Relaxed crystal structures

AcFeO3 (Imma), relaxed in HSE06:
{"group": "Imma", "cell": {"a": 5.606, "b": 7.926, "c": 5.654}, "sites": [["Fe", "4a", 0, 0, 0], ["Ac", "4e", 0, 0.25, 0.4969], ["O", "4e", 0, 0.25, 0.9439], ["O", "8g", 0.25, 0.0298, 0.25]]}

Fe2O3 (Pbcn), relaxed in HSE06:
{"group": "Pbcn", "cell": {"a": 7.409, "b": 5.044, "c": 5.222}, "sites": [["Fe", "8d", 0.1132, 0.2477, 0.0267], ["O", "4c", 0, 0.9529, 0.25], ["O", "8d", 0.1542, 0.3937, 0.4008]]}

PrFeO3 (Pnma), relaxed in HSE06:
{"group": "Pnma", "cell": {"a": 5.61, "b": 7.801, "c": 5.481}, "sites": [["Pr", "4c", 0.0486, 0.25, 0.4884], ["Fe", "4a", 0, 0, 0], ["O", "4c", 0.4783, 0.25, 0.5829], ["O", "8d", 0.2094, 0.5445, 0.7099]]}

NaFeO3 (Pmc21), relaxed in HSE06:
{"group": "Pmc2_1", "cell": {"a": 3.285, "b": 6.005, "c": 6.25}, "sites": [["Na", "2a", 0, 0.175, 0], ["Fe", "2b", 0.5, 0.2914, 0.4979], ["O", "2a", 0, 0.2444, 0.393], ["O", "2b", 0.5, 0.1159, 0.6966], ["O", "2b", 0.5, 0.4533, 0.0757]]}
